Relaxed structures: Tl(0001) on MoN(10−10) (δ-MoN structure)

The metal film is strained to fit the substrate, and the learned potential PET-MAD placed it. DFT then relaxed the substrate's upper half and the film's two nearest planes, with the rest of the film rigid.

The strained film alone (40 Tl atoms), relaxed in r2SCAN+rVV10:
40
Lattice="-5.7234 0 0 0 -16.8895 0 0 0 31.0203" pbc="T T F"
Tl -3.002 -12.381 16.435
Tl -2.992 -5.625 16.408
Tl -2.99 -2.248 16.387
Tl -3.01 -15.768 16.483
Tl -3.006 -8.99 16.487
Tl -0.146 -14.063 16.934
Tl -0.139 -10.698 16.927
Tl -0.118 -3.935 16.907
Tl -0.144 -0.578 16.943
Tl -0.146 -7.301 16.972
Tl -2.746 -3.938 19.415
Tl -2.743 -14.066 19.465
Tl -2.743 -10.706 19.458
Tl -2.748 -7.305 19.488
Tl -2.748 -0.581 19.473
Tl -5.601 -15.765 19.768
Tl -5.599 -12.386 19.784
Tl -5.601 -9.014 19.777
Tl -5.604 -5.616 19.789
Tl -5.605 -2.26 19.785
Tl -3.822 -15.764 22.499
Tl -0.96 -14.075 22.499
Tl -3.822 -12.386 22.499
Tl -0.96 -10.697 22.499
Tl -3.822 -9.008 22.499
Tl -0.96 -7.319 22.499
Tl -3.822 -5.63 22.499
Tl -0.96 -3.941 22.499
Tl -3.822 -2.252 22.499
Tl -0.96 -0.563 22.499
Tl -0.006 -15.764 25.257
Tl -2.868 -14.075 25.257
Tl -0.006 -12.386 25.257
Tl -2.868 -10.697 25.257
Tl -0.006 -9.008 25.257
Tl -2.868 -7.319 25.257
Tl -0.006 -5.63 25.257
Tl -2.868 -3.941 25.257
Tl -0.006 -2.252 25.257
Tl -2.868 -0.563 25.257

The substrate's slab alone (48 Mo and 48 N atoms), relaxed in r2SCAN+rVV10:
96
Lattice="-5.7234 0 0 0 -16.8895 0 0 0 31.0203" pbc="T T F"
N -1.424 -12.694 5.5
N -1.424 -7.064 5.5
N -1.424 -1.434 5.5
N -1.422 -15.506 5.604
N -4.287 -12.704 5.59
N -1.422 -9.876 5.604
N -4.287 -7.074 5.59
N -1.422 -4.247 5.604
N -4.287 -1.444 5.59
Mo -2.812 -14.065 6.243
Mo -2.816 -11.312 6.24
Mo -0.028 -11.317 6.238
Mo -2.812 -8.435 6.243
Mo -2.816 -5.682 6.24
Mo -0.028 -5.687 6.238
Mo -2.812 -2.805 6.243
Mo -2.816 -0.052 6.24
Mo -0.028 -0.058 6.238
Mo -0.038 -14.067 6.262
Mo -0.038 -8.437 6.262
Mo -0.038 -2.807 6.262
N -4.288 -15.499 6.772
N -4.288 -9.869 6.772
N -4.288 -4.239 6.772
N -2.849 -12.728 7.829
N -0.004 -12.642 7.83
N -2.849 -7.098 7.829
N -0.004 -7.012 7.83
N -2.849 -1.468 7.829
N -0.004 -1.382 7.83
Mo -4.236 -16.881 8.526
Mo -4.334 -14.107 8.55
Mo -4.236 -11.251 8.526
Mo -4.334 -8.477 8.55
Mo -4.236 -5.621 8.526
Mo -4.334 -2.847 8.55
Mo -1.493 -16.869 8.553
Mo -1.375 -14.097 8.59
Mo -1.493 -11.239 8.553
Mo -1.375 -8.467 8.59
Mo -1.493 -5.609 8.553
Mo -1.375 -2.837 8.59
N 0 -15.614 9.42
N -2.862 -15.436 9.421
N 0 -9.984 9.42
N -2.862 -9.806 9.421
N 0 -4.354 9.42
N -2.862 -4.176 9.421
N -4.285 -12.657 10.232
N -4.285 -7.027 10.232
N -4.285 -1.398 10.232
N -1.431 -12.653 10.268
N -1.431 -7.023 10.268
N -1.431 -1.393 10.268
Mo -5.707 -14.086 11.071
Mo -2.871 -14.057 11.129
Mo -5.713 -11.316 11.134
Mo -5.707 -8.456 11.071
Mo -2.871 -8.428 11.129
Mo -5.713 -5.686 11.134
Mo -5.707 -2.826 11.071
Mo -2.871 -2.798 11.129
Mo -5.713 -0.057 11.134
Mo -2.869 -11.289 11.152
Mo -2.869 -5.659 11.152
Mo -2.869 -0.029 11.152
N -4.3 -15.484 11.844
N -1.423 -15.484 11.837
N -4.3 -9.854 11.844
N -1.423 -9.854 11.837
N -4.3 -4.224 11.844
N -1.423 -4.224 11.837
N -2.861 -12.654 12.909
N -2.861 -7.024 12.909
N -2.861 -1.394 12.909
Mo -4.338 -16.846 13.437
Mo -1.388 -16.842 13.434
Mo -4.332 -14.093 13.42
Mo -1.392 -14.099 13.409
Mo -4.338 -11.216 13.437
Mo -1.388 -11.212 13.434
Mo -4.332 -8.463 13.42
Mo -1.392 -8.469 13.409
Mo -4.338 -5.587 13.437
Mo -1.388 -5.582 13.434
Mo -4.332 -2.833 13.42
Mo -1.392 -2.839 13.409
N -2.859 -15.441 14.081
N -0.002 -12.661 14.062
N -2.859 -9.811 14.081
N -0.002 -7.031 14.062
N -2.859 -4.181 14.081
N -0.002 -1.401 14.062
N -0.002 -15.471 14.173
N -0.002 -9.841 14.173
N -0.002 -4.211 14.173

The strained film alone (40 Tl atoms), relaxed in r2SCAN+rVV10:
40
Lattice="-5.7234 0 0 0 -16.8895 0 0 0 31.0203" pbc="T T F"
Tl -3.953 -15.77 15.877
Tl -1.091 -14.081 15.877
Tl -3.953 -12.392 15.877
Tl -1.091 -10.703 15.877
Tl -3.953 -9.014 15.877
Tl -1.091 -7.325 15.877
Tl -3.953 -5.636 15.877
Tl -1.091 -3.947 15.877
Tl -3.953 -2.258 15.877
Tl -1.091 -0.569 15.877
Tl -0.167 -15.768 18.816
Tl -3.028 -14.079 18.816
Tl -0.167 -12.39 18.816
Tl -3.028 -10.701 18.816
Tl -0.167 -9.012 18.816
Tl -3.028 -7.323 18.816
Tl -0.167 -5.634 18.816
Tl -3.028 -3.945 18.816
Tl -0.167 -2.256 18.816
Tl -3.028 -0.568 18.816
Tl -3.953 -15.768 21.699
Tl -1.092 -14.079 21.699
Tl -3.953 -12.39 21.699
Tl -1.092 -10.701 21.699
Tl -3.953 -9.012 21.699
Tl -1.092 -7.323 21.699
Tl -3.953 -5.634 21.699
Tl -1.092 -3.945 21.699
Tl -3.953 -2.256 21.699
Tl -1.092 -0.567 21.699
Tl -0.138 -15.768 24.457
Tl -2.999 -14.079 24.457
Tl -0.138 -12.39 24.457
Tl -2.999 -10.701 24.457
Tl -0.138 -9.012 24.457
Tl -2.999 -7.323 24.457
Tl -0.138 -5.634 24.457
Tl -2.999 -3.945 24.457
Tl -0.138 -2.256 24.457
Tl -2.999 -0.567 24.457
